Relaxed structures from a DFT study of SiH2(NEt2)2 adsorbed on Si0.5Ge0.5(100)-(2×1), with one H on each dimer atom

They can include metastable forms and reference structures, such as a clean host or a free molecule. Learned potentials proposed many of the starting structures, and made any amorphous part.

A slab (C8Ge56H70N2Si57), relaxed in r2SCAN+rVV10 with the first 64 atoms held:
193
Lattice="15.6507 0 0 0 15.6507 0 0 0 35" pbc="T T F"
H 3.106 1.932 5.044
H 12.511 1.949 5.015
H 0.802 1.977 5.049
H 4.72 1.985 5.044
H 7.021 1.953 5.046
H 8.6 1.961 5.017
H 10.97 1.971 5.021
H 14.876 1.952 5.017
H 0.786 5.855 5
H 3.148 5.877 5.029
H 4.722 5.863 5.037
H 7.016 5.871 5.036
H 8.607 5.855 5.006
H 10.966 5.875 5.018
H 12.543 5.861 5.042
H 14.841 5.87 5.036
H 0.775 9.786 5.017
H 3.144 9.796 5.021
H 4.685 9.774 5.015
H 7.051 9.777 5.017
H 8.627 9.803 5.049
H 10.931 9.757 5.044
H 12.545 9.81 5.044
H 14.847 9.778 5.046
H 0.782 13.68 5.006
H 3.14 13.701 5.018
H 4.718 13.687 5.042
H 7.015 13.696 5.036
H 8.612 13.68 5
H 10.973 13.703 5.029
H 12.547 13.688 5.037
H 14.841 13.697 5.036
Si 1.956 1.956 5.959
Si 5.869 1.956 5.959
Ge 9.782 1.956 5.959
Ge 13.694 1.956 5.959
Ge 1.956 5.869 5.959
Si 5.869 5.869 5.959
Ge 9.782 5.869 5.959
Si 13.694 5.869 5.959
Ge 1.956 9.782 5.959
Ge 5.869 9.782 5.959
Si 9.782 9.782 5.959
Si 13.694 9.782 5.959
Ge 1.956 13.694 5.959
Si 5.869 13.694 5.959
Ge 9.782 13.694 5.959
Si 13.694 13.694 5.959
Ge 1.956 0 7.343
Si 5.869 0 7.343
Si 9.782 0 7.343
Si 13.694 0 7.343
Si 1.956 3.913 7.343
Ge 5.869 3.913 7.343
Ge 9.782 3.913 7.343
Ge 13.694 3.913 7.343
Si 1.956 7.825 7.343
Si 5.869 7.825 7.343
Ge 9.782 7.825 7.343
Si 13.694 7.825 7.343
Ge 1.956 11.738 7.343
Ge 5.869 11.738 7.343
Si 9.782 11.738 7.343
Ge 13.694 11.738 7.343
Ge 7.826 0.002 8.723
Ge 0.024 3.919 8.742
Si 11.74 3.94 8.717
Si 3.892 3.964 8.705
Ge 0 7.825 8.721
Si 3.914 7.766 8.676
Si 11.765 7.792 8.69
Ge 7.849 11.744 8.742
Si 3.915 11.762 8.715
Si 11.718 11.788 8.704
Si 3.939 15.619 8.687
Si 11.739 15.595 8.675
Ge 7.821 3.955 8.789
Ge 7.795 7.79 8.763
Ge 15.645 11.779 8.787
Ge 15.621 15.614 8.759
Ge 11.758 1.935 9.988
Ge 3.937 1.955 9.985
Ge 3.935 9.758 9.987
Ge 11.763 9.78 9.987
Si 15.633 1.949 10.052
Si 7.807 1.961 10.064
Si 3.942 5.875 10.14
Si 7.802 9.777 10.057
Si 15.626 9.784 10.061
Si 11.768 13.7 10.133
Si 7.794 5.88 10.236
Ge 11.752 5.874 10.177
Ge 15.639 5.877 10.222
Ge 3.928 13.699 10.167
Ge 7.813 13.702 10.221
Si 15.617 13.705 10.231
Si 13.704 1.959 11.349
Ge 1.95 1.929 11.363
Si 5.874 1.933 11.357
Ge 9.775 1.963 11.376
Ge 1.946 9.778 11.364
Si 5.874 9.789 11.361
Ge 9.774 9.753 11.361
Si 13.699 9.757 11.363
Ge 2.011 5.871 11.617
Si 5.847 5.897 11.589
Si 13.687 5.87 11.642
Ge 1.932 13.729 11.638
Si 5.856 13.694 11.636
Ge 9.841 13.701 11.61
Si 13.671 13.72 11.582
Ge 9.755 5.901 11.654
Si 5.869 0.103 12.842
Si 13.711 0.12 12.822
Si 13.683 3.795 12.823
Si 5.885 7.949 12.836
Si 5.846 11.63 12.834
Si 1.94 0.124 12.915
Ge 9.783 0.106 12.945
Ge 1.977 3.794 12.931
Ge 5.845 3.809 12.853
Ge 1.949 7.933 12.945
Si 13.692 7.931 12.855
Si 9.763 7.953 12.919
Ge 1.978 11.636 12.935
Ge 9.805 11.626 12.918
Ge 13.667 11.638 12.855
Ge 9.803 3.813 12.965
Ge 3.926 0.718 14.124
Si 7.77 0.682 14.109
Si 15.625 0.698 14.074
Ge 11.809 0.761 14.145
Si 3.933 3.162 14.138
Si 11.816 3.203 14.107
Ge 15.595 3.152 14.123
Ge 11.744 8.547 14.129
Si 15.595 8.523 14.12
Ge 3.974 8.592 14.145
Si 7.804 8.555 14.072
Si 3.969 11.035 14.114
Ge 7.773 11.001 14.112
Si 11.752 10.99 14.136
Ge 7.789 3.124 14.169
Ge 15.625 10.972 14.165
H 7.72 0.144 15.501
H 15.577 0.163 15.468
H 3.975 3.684 15.537
H 11.926 3.736 15.492
H 15.553 7.986 15.513
H 7.77 8.072 15.48
H 11.789 11.516 15.533
H 4.014 11.576 15.504
H 3.966 0.153 15.553
H 11.872 0.218 15.582
H 7.692 3.62 15.62
H 15.543 3.679 15.567
H 9.233 5.831 15.585
H 4.016 8.046 15.581
H 11.768 7.983 15.554
H 7.734 11.521 15.559
H 15.579 11.504 15.607
H 6.909 6.073 16.094
H 13.05 5.772 16.317
H 10.031 3.879 16.857
Si 9.491 5.263 16.942
H 5.929 5.113 17.178
C 6.739 5.854 17.153
C 13.176 6.041 17.369
H 13.294 7.125 17.424
H 5.371 7.511 17.436
H 9.712 7.93 17.483
N 7.956 5.282 17.705
H 14.102 5.588 17.731
N 10.708 6.123 17.784
H 7.062 7.898 17.789
C 6.295 7.124 17.87
H 11.372 8.105 18.001
H 7.879 2.544 18.119
H 11.915 4.47 18.116
C 11.986 5.559 18.194
C 10.465 7.51 18.162
H 6.24 3.18 18.277
C 7.221 3.141 18.754
H 6.113 6.941 18.93
C 7.799 4.539 18.951
H 12.166 5.78 19.254
H 8.781 4.464 19.432
H 7.171 5.109 19.647
C 9.985 7.668 19.601
H 7.107 2.628 19.711
H 9.036 7.148 19.74
H 9.842 8.723 19.85
H 10.709 7.254 20.305

A slab (C8Ge56H70N2Si57), relaxed in r2SCAN+rVV10 with the first 64 atoms held:
193
Lattice="15.6507 0 0 0 15.6507 0 0 0 35" pbc="T T F"
H 3.106 1.932 5.044
H 12.511 1.949 5.015
H 0.802 1.977 5.049
H 4.72 1.985 5.044
H 7.021 1.953 5.046
H 8.6 1.961 5.017
H 10.97 1.971 5.021
H 14.876 1.952 5.017
H 0.786 5.855 5
H 3.148 5.877 5.029
H 4.722 5.863 5.037
H 7.016 5.871 5.036
H 8.607 5.855 5.006
H 10.966 5.875 5.018
H 12.543 5.861 5.042
H 14.841 5.87 5.036
H 0.775 9.786 5.017
H 3.144 9.796 5.021
H 4.685 9.774 5.015
H 7.051 9.777 5.017
H 8.627 9.803 5.049
H 10.931 9.757 5.044
H 12.545 9.81 5.044
H 14.847 9.778 5.046
H 0.782 13.68 5.006
H 3.14 13.701 5.018
H 4.718 13.687 5.042
H 7.015 13.696 5.036
H 8.612 13.68 5
H 10.973 13.703 5.029
H 12.547 13.688 5.037
H 14.841 13.697 5.036
Si 1.956 1.956 5.959
Si 5.869 1.956 5.959
Ge 9.782 1.956 5.959
Ge 13.694 1.956 5.959
Ge 1.956 5.869 5.959
Si 5.869 5.869 5.959
Ge 9.782 5.869 5.959
Si 13.694 5.869 5.959
Ge 1.956 9.782 5.959
Ge 5.869 9.782 5.959
Si 9.782 9.782 5.959
Si 13.694 9.782 5.959
Ge 1.956 13.694 5.959
Si 5.869 13.694 5.959
Ge 9.782 13.694 5.959
Si 13.694 13.694 5.959
Ge 1.956 0 7.343
Si 5.869 0 7.343
Si 9.782 0 7.343
Si 13.694 0 7.343
Si 1.956 3.913 7.343
Ge 5.869 3.913 7.343
Ge 9.782 3.913 7.343
Ge 13.694 3.913 7.343
Si 1.956 7.825 7.343
Si 5.869 7.825 7.343
Ge 9.782 7.825 7.343
Si 13.694 7.825 7.343
Ge 1.956 11.738 7.343
Ge 5.869 11.738 7.343
Si 9.782 11.738 7.343
Ge 13.694 11.738 7.343
Ge 0.024 3.92 8.744
Si 11.741 3.939 8.717
Si 3.891 3.964 8.705
Ge 0 7.824 8.724
Si 3.913 7.766 8.677
Si 11.766 7.793 8.69
Ge 7.85 11.743 8.742
Si 3.916 11.763 8.714
Si 11.717 11.787 8.704
Si 3.94 15.621 8.688
Ge 7.826 15.648 8.72
Si 11.738 15.593 8.674
Ge 7.821 3.954 8.787
Ge 7.795 7.791 8.76
Ge 15.645 11.78 8.787
Ge 15.62 15.619 8.762
Ge 11.76 1.933 9.985
Ge 3.935 1.957 9.989
Ge 3.935 9.759 9.985
Ge 11.763 9.779 9.989
Si 7.807 1.956 10.056
Si 15.632 1.954 10.061
Si 3.935 5.873 10.142
Si 7.801 9.777 10.056
Si 15.627 9.784 10.061
Si 11.762 13.699 10.133
Si 7.792 5.881 10.23
Ge 11.76 5.874 10.175
Ge 15.641 5.875 10.228
Ge 3.935 13.7 10.167
Ge 7.814 13.7 10.222
Si 15.617 13.707 10.229
Ge 1.95 1.94 11.375
Si 5.88 1.929 11.351
Ge 9.775 1.953 11.365
Si 13.698 1.963 11.356
Ge 1.949 9.778 11.363
Si 5.874 9.788 11.36
Ge 9.772 9.754 11.362
Si 13.7 9.759 11.363
Ge 2.009 5.868 11.632
Si 5.845 5.898 11.581
Ge 9.758 5.903 11.639
Ge 1.937 13.733 11.63
Si 5.863 13.691 11.642
Ge 9.836 13.698 11.616
Si 13.665 13.723 11.575
Si 13.69 5.869 11.651
Si 5.875 0.105 12.843
Si 13.705 0.117 12.819
Ge 5.849 3.81 12.836
Si 13.678 3.794 12.839
Si 5.879 7.946 12.829
Si 5.851 11.623 12.84
Ge 13.662 11.645 12.848
Si 1.942 0.122 12.911
Ge 9.78 0.108 12.948
Ge 9.806 3.811 12.938
Si 9.761 7.949 12.912
Si 13.7 7.935 12.859
Ge 1.984 11.644 12.924
Ge 9.798 11.619 12.928
Ge 1.973 3.796 12.961
Ge 1.952 7.937 12.951
Ge 3.929 0.714 14.12
Si 7.771 0.7 14.115
Si 15.623 0.68 14.068
Ge 11.808 0.762 14.148
Ge 15.584 3.127 14.133
Si 3.952 3.156 14.131
Si 11.799 3.206 14.115
Si 7.797 8.521 14.078
Ge 11.745 8.547 14.122
Ge 3.975 8.592 14.149
Si 15.603 8.558 14.111
Si 3.968 11.035 14.112
Ge 7.77 10.975 14.127
Si 11.754 10.991 14.137
Ge 15.627 10.999 14.148
Ge 7.798 3.149 14.16
H 15.574 0.141 15.461
H 7.723 0.165 15.508
H 4.064 3.664 15.524
H 11.845 3.748 15.507
H 7.753 7.984 15.471
H 15.571 8.074 15.519
H 11.795 11.512 15.534
H 4.01 11.579 15.502
H 3.97 0.153 15.55
H 11.868 0.217 15.584
H 15.491 3.612 15.587
H 7.741 3.683 15.602
H 1.351 5.829 15.565
H 4.023 8.048 15.581
H 11.766 7.982 15.55
H 7.731 11.499 15.572
H 15.581 11.525 15.594
H 14.684 6.063 16.081
H 5.196 5.716 16.299
H 2.145 3.871 16.826
Si 1.617 5.259 16.919
C 14.516 5.849 17.142
H 13.714 5.099 17.171
C 5.321 5.98 17.352
H 5.463 7.061 17.411
H 13.133 7.496 17.411
H 1.884 7.927 17.435
N 0.089 5.294 17.697
H 6.234 5.505 17.719
N 2.852 6.108 17.746
H 14.819 7.897 17.771
C 14.058 7.118 17.851
H 3.546 8.08 17.953
H 0.028 2.562 18.147
H 4.026 4.434 18.092
C 2.629 7.5 18.118
C 4.115 5.522 18.168
H 14.038 3.192 18.307
C 15.022 3.164 18.778
H 13.872 6.938 18.912
C 15.594 4.568 18.954
H 4.292 5.742 19.23
H 0.929 4.505 19.429
H 14.968 5.144 19.645
C 2.152 7.676 19.555
H 14.916 2.663 19.742
H 1.194 7.173 19.698
H 2.027 8.735 19.796
H 2.868 7.255 20.263

A slab (C8Ge56H70N2Si57), relaxed in r2SCAN+rVV10 with the first 64 atoms held:
193
Lattice="15.6507 0 0 0 15.6507 0 0 0 35" pbc="T T F"
H 3.106 1.932 5.044
H 12.511 1.949 5.015
H 0.802 1.977 5.049
H 4.72 1.985 5.044
H 7.021 1.953 5.046
H 8.6 1.961 5.017
H 10.97 1.971 5.021
H 14.876 1.952 5.017
H 0.786 5.855 5
H 3.148 5.877 5.029
H 4.722 5.863 5.037
H 7.016 5.871 5.036
H 8.607 5.855 5.006
H 10.966 5.875 5.018
H 12.543 5.861 5.042
H 14.841 5.87 5.036
H 0.775 9.786 5.017
H 3.144 9.796 5.021
H 4.685 9.774 5.015
H 7.051 9.777 5.017
H 8.627 9.803 5.049
H 10.931 9.757 5.044
H 12.545 9.81 5.044
H 14.847 9.778 5.046
H 0.782 13.68 5.006
H 3.14 13.701 5.018
H 4.718 13.687 5.042
H 7.015 13.696 5.036
H 8.612 13.68 5
H 10.973 13.703 5.029
H 12.547 13.688 5.037
H 14.841 13.697 5.036
Si 1.956 1.956 5.959
Si 5.869 1.956 5.959
Ge 9.782 1.956 5.959
Ge 13.694 1.956 5.959
Ge 1.956 5.869 5.959
Si 5.869 5.869 5.959
Ge 9.782 5.869 5.959
Si 13.694 5.869 5.959
Ge 1.956 9.782 5.959
Ge 5.869 9.782 5.959
Si 9.782 9.782 5.959
Si 13.694 9.782 5.959
Ge 1.956 13.694 5.959
Si 5.869 13.694 5.959
Ge 9.782 13.694 5.959
Si 13.694 13.694 5.959
Ge 1.956 0 7.343
Si 5.869 0 7.343
Si 9.782 0 7.343
Si 13.694 0 7.343
Si 1.956 3.913 7.343
Ge 5.869 3.913 7.343
Ge 9.782 3.913 7.343
Ge 13.694 3.913 7.343
Si 1.956 7.825 7.343
Si 5.869 7.825 7.343
Ge 9.782 7.825 7.343
Si 13.694 7.825 7.343
Ge 1.956 11.738 7.343
Ge 5.869 11.738 7.343
Si 9.782 11.738 7.343
Ge 13.694 11.738 7.343
Ge 7.826 0 8.721
Ge 0.024 3.92 8.744
Si 11.742 3.94 8.717
Si 3.892 3.964 8.705
Ge 0 7.824 8.724
Si 3.914 7.766 8.677
Si 11.766 7.792 8.691
Ge 7.849 11.746 8.74
Si 3.917 11.764 8.713
Si 11.718 11.786 8.704
Si 3.941 15.621 8.688
Si 11.739 15.593 8.675
Ge 7.82 3.954 8.787
Ge 7.795 7.791 8.76
Ge 15.645 11.777 8.788
Ge 15.62 15.617 8.761
Ge 11.761 1.934 9.986
Ge 3.938 1.957 9.989
Ge 3.936 9.759 9.984
Ge 11.766 9.779 9.99
Si 7.807 1.959 10.06
Si 15.63 1.952 10.058
Si 3.937 5.873 10.142
Si 7.799 9.78 10.051
Si 15.626 9.782 10.065
Si 11.763 13.698 10.132
Si 7.792 5.88 10.23
Ge 11.763 5.874 10.178
Ge 15.637 5.876 10.229
Ge 3.937 13.7 10.166
Ge 7.814 13.702 10.222
Si 15.617 13.705 10.229
Ge 1.95 1.933 11.369
Si 5.88 1.933 11.356
Ge 9.776 1.957 11.369
Si 13.7 1.963 11.356
Ge 1.951 9.78 11.362
Si 5.874 9.79 11.358
Ge 9.769 9.76 11.353
Si 13.701 9.751 11.371
Ge 2.009 5.871 11.626
Si 5.845 5.898 11.583
Ge 9.758 5.902 11.637
Ge 1.94 13.729 11.628
Si 5.863 13.693 11.643
Ge 9.836 13.7 11.615
Si 13.665 13.718 11.576
Si 13.691 5.871 11.66
Si 5.876 0.107 12.847
Si 13.705 0.113 12.816
Ge 5.849 3.812 12.848
Si 13.68 3.793 12.842
Si 5.883 7.947 12.828
Si 5.853 11.623 12.841
Si 1.946 0.117 12.907
Ge 9.781 0.108 12.949
Ge 1.973 3.794 12.947
Ge 9.811 3.814 12.944
Ge 1.953 7.938 12.948
Si 13.7 7.932 12.878
Si 9.758 7.953 12.896
Ge 1.985 11.643 12.927
Ge 9.799 11.621 12.923
Ge 13.665 11.642 12.851
Ge 3.928 0.715 14.122
Si 7.774 0.701 14.117
Si 15.626 0.668 14.061
Ge 11.81 0.762 14.148
Ge 15.59 3.113 14.123
Si 3.941 3.158 14.133
Si 11.804 3.205 14.119
Si 7.802 8.522 14.072
Ge 11.729 8.549 14.116
Ge 3.978 8.591 14.149
Si 15.61 8.554 14.124
Si 3.97 11.035 14.114
Ge 7.773 10.976 14.125
Si 11.751 10.99 14.133
Ge 7.803 3.15 14.166
Ge 15.631 10.995 14.154
H 15.578 0.136 15.455
H 7.725 0.163 15.51
H 4.015 3.677 15.529
H 11.863 3.747 15.506
H 7.765 7.984 15.465
H 11.703 7.995 15.544
H 15.622 8.068 15.532
H 11.788 11.512 15.531
H 4.012 11.579 15.504
H 3.966 0.154 15.553
H 11.871 0.214 15.583
H 15.52 3.58 15.583
H 7.748 3.682 15.609
H 14.172 5.912 15.58
H 4.035 8.046 15.587
H 7.734 11.499 15.57
H 15.588 11.527 15.597
H 0.844 5.598 15.963
H 10.5 5.956 16.379
H 1.885 6.61 16.938
C 1.102 5.841 16.998
Si 13.992 6.412 16.977
H 13.44 7.794 16.992
H 2.54 4.231 17.168
H 10.266 4.514 17.37
C 10.365 5.601 17.404
H 13.829 3.721 17.456
N 15.568 6.376 17.648
H 0.907 3.806 17.71
C 1.656 4.601 17.691
N 12.827 5.508 17.847
H 9.427 6.008 17.789
H 12.187 3.515 18.019
H 0.071 9.103 18.075
C 13.094 4.112 18.171
H 1.706 8.444 18.177
C 11.54 6.031 18.28
H 11.599 7.124 18.287
H 1.947 4.814 18.721
C 0.741 8.492 18.684
C 0.149 7.101 18.893
H 11.351 5.726 19.318
H 14.843 7.187 19.421
C 13.62 3.916 19.589
H 0.799 6.514 19.553
H 0.893 8.996 19.641
H 14.564 4.449 19.714
H 13.789 2.857 19.799
H 12.912 4.296 20.328

A slab (C8Ge56H70N2Si57), relaxed in r2SCAN+rVV10 with the first 64 atoms held:
193
Lattice="15.6507 0 0 0 15.6507 0 0 0 35" pbc="T T F"
H 3.106 1.932 5.044
H 12.511 1.949 5.015
H 0.802 1.977 5.049
H 4.72 1.985 5.044
H 7.021 1.953 5.046
H 8.6 1.961 5.017
H 10.97 1.971 5.021
H 14.876 1.952 5.017
H 0.786 5.855 5
H 3.148 5.877 5.029
H 4.722 5.863 5.037
H 7.016 5.871 5.036
H 8.607 5.855 5.006
H 10.966 5.875 5.018
H 12.543 5.861 5.042
H 14.841 5.87 5.036
H 0.775 9.786 5.017
H 3.144 9.796 5.021
H 4.685 9.774 5.015
H 7.051 9.777 5.017
H 8.627 9.803 5.049
H 10.931 9.757 5.044
H 12.545 9.81 5.044
H 14.847 9.778 5.046
H 0.782 13.68 5.006
H 3.14 13.701 5.018
H 4.718 13.687 5.042
H 7.015 13.696 5.036
H 8.612 13.68 5
H 10.973 13.703 5.029
H 12.547 13.688 5.037
H 14.841 13.697 5.036
Si 1.956 1.956 5.959
Si 5.869 1.956 5.959
Ge 9.782 1.956 5.959
Ge 13.694 1.956 5.959
Ge 1.956 5.869 5.959
Si 5.869 5.869 5.959
Ge 9.782 5.869 5.959
Si 13.694 5.869 5.959
Ge 1.956 9.782 5.959
Ge 5.869 9.782 5.959
Si 9.782 9.782 5.959
Si 13.694 9.782 5.959
Ge 1.956 13.694 5.959
Si 5.869 13.694 5.959
Ge 9.782 13.694 5.959
Si 13.694 13.694 5.959
Ge 1.956 0 7.343
Si 5.869 0 7.343
Si 9.782 0 7.343
Si 13.694 0 7.343
Si 1.956 3.913 7.343
Ge 5.869 3.913 7.343
Ge 9.782 3.913 7.343
Ge 13.694 3.913 7.343
Si 1.956 7.825 7.343
Si 5.869 7.825 7.343
Ge 9.782 7.825 7.343
Si 13.694 7.825 7.343
Ge 1.956 11.738 7.343
Ge 5.869 11.738 7.343
Si 9.782 11.738 7.343
Ge 13.694 11.738 7.343
Ge 7.825 -0.001 8.723
Ge 0.025 3.916 8.742
Si 11.74 3.94 8.714
Si 3.891 3.96 8.705
Ge -0.001 7.825 8.721
Si 3.914 7.767 8.675
Si 11.766 7.794 8.688
Ge 7.85 11.745 8.743
Si 3.915 11.764 8.717
Si 11.717 11.788 8.703
Si 3.94 15.618 8.691
Si 11.739 15.593 8.675
Ge 7.822 3.953 8.786
Ge 7.795 7.792 8.76
Ge 15.647 11.781 8.789
Ge 15.62 15.615 8.762
Ge 11.756 1.936 9.982
Ge 3.934 1.952 9.992
Ge 3.937 9.758 9.986
Ge 11.766 9.78 9.986
Si 7.803 1.959 10.06
Si 15.63 1.95 10.059
Si 3.94 5.872 10.135
Si 7.804 9.778 10.057
Si 15.629 9.784 10.06
Si 11.765 13.699 10.135
Si 7.796 5.88 10.227
Ge 11.758 5.874 10.171
Ge 15.636 5.875 10.219
Ge 3.93 13.7 10.176
Ge 7.81 13.701 10.227
Si 15.622 13.706 10.237
Ge 1.946 1.917 11.375
Si 5.876 1.935 11.359
Ge 9.773 1.951 11.366
Si 13.695 1.969 11.35
Ge 1.95 9.776 11.362
Si 5.876 9.791 11.36
Ge 9.777 9.752 11.36
Si 13.703 9.762 11.361
Ge 2.007 5.867 11.609
Si 5.85 5.895 11.575
Ge 9.76 5.902 11.638
Si 13.686 5.869 11.643
Ge 9.837 13.698 11.616
Si 13.67 13.72 11.58
Ge 1.937 13.731 11.653
Si 5.858 13.693 11.652
Si 13.703 0.124 12.808
Ge 5.846 3.819 12.848
Si 13.675 3.799 12.838
Si 5.89 7.94 12.817
Si 13.699 7.934 12.848
Si 1.942 0.12 12.945
Si 5.869 0.112 12.852
Ge 1.972 3.795 12.925
Ge 9.806 3.81 12.936
Ge 1.95 7.924 12.938
Si 9.769 7.948 12.914
Ge 1.984 11.631 12.936
Si 5.851 11.621 12.852
Ge 9.807 11.618 12.923
Ge 13.673 11.641 12.858
Ge 9.779 0.106 12.951
Ge 3.934 0.745 14.135
Si 7.77 0.701 14.118
Si 15.606 0.699 14.07
Ge 11.809 0.762 14.145
Si 3.932 3.182 14.13
Si 11.797 3.206 14.114
Ge 15.594 3.152 14.125
Si 7.803 8.519 14.073
Ge 11.753 8.546 14.125
Si 15.6 8.524 14.114
Ge 3.981 8.562 14.133
Si 3.967 10.998 14.109
Ge 7.781 10.972 14.121
Si 11.759 10.99 14.139
Ge 7.8 3.15 14.163
Ge 15.634 10.972 14.162
H 7.722 0.167 15.513
H 15.494 0.17 15.459
H 3.974 3.708 15.526
H 11.842 3.747 15.504
H 7.754 7.985 15.467
H 15.556 7.987 15.507
H 3.998 11.487 15.514
H 11.794 11.514 15.536
H 4.012 0.231 15.579
H 11.879 0.214 15.58
H 7.751 3.681 15.606
H 15.551 3.674 15.57
H 4.04 8.022 15.572
H 11.79 7.982 15.554
H 7.763 11.494 15.566
H 15.598 11.509 15.597
H 2.503 13.671 15.575
H 4.85 13.509 16.061
H 14.317 13.741 16.426
Si 2.245 14.204 16.946
H 1.667 15.574 16.896
C 5.026 13.722 17.12
H 5.788 14.513 17.143
H 2.051 11.51 17.373
H 6.504 12.156 17.353
H 14.109 12.323 17.457
C 14.228 13.408 17.463
H 4.849 11.652 17.729
N 3.784 14.206 17.702
C 5.564 12.473 17.809
N 1.057 13.296 17.78
H 0.413 11.303 17.946
H 13.318 13.839 17.886
C 1.323 11.897 18.096
H 3.727 1.276 18.209
H 5.398 0.721 18.345
C 15.45 13.839 18.269
H 15.521 14.93 18.251
C 4.416 0.692 18.823
H 5.754 12.652 18.869
C 3.913 14.911 18.973
H 15.308 13.557 19.322
C 1.858 11.683 19.508
H 2.931 14.917 19.461
H 2.809 12.204 19.633
H 4.573 14.35 19.645
H 2.016 10.62 19.706
H 4.506 1.177 19.797
H 1.16 12.062 20.257

The free adsorbate (C8H22N2Si), relaxed in r2SCAN+rVV10:
33
C8H22N2Si
Si 0.258 -0.532 -1.215
H -0.034 0.145 -2.509
H 0.858 -1.878 -1.437
C 0.738 1.801 1.552
C 1.223 1.662 0.113
N 1.448 0.28 -0.292
C 2.723 -0.297 0.103
C 3.89 0.13 -0.781
H -0.222 1.297 1.675
H 1.448 1.358 2.252
H 0.614 2.852 1.822
H 0.48 2.106 -0.56
H 2.141 2.244 -0.03
H 2.936 -0.032 1.147
H 2.633 -1.386 0.076
H 4.006 1.215 -0.794
H 3.729 -0.203 -1.808
H 4.828 -0.3 -0.422
C -2.934 1.257 -0.311
C -2.498 -0.035 -0.997
N -1.274 -0.596 -0.447
C -1.405 -1.296 0.823
C -1.983 -2.702 0.688
H -2.172 2.029 -0.435
H -3.092 1.11 0.759
H -3.87 1.625 -0.737
H -3.308 -0.773 -0.938
H -2.341 0.157 -2.06
H -0.414 -1.352 1.287
H -2.021 -0.707 1.514
H -2.98 -2.681 0.245
H -1.344 -3.316 0.051
H -2.063 -3.184 1.664
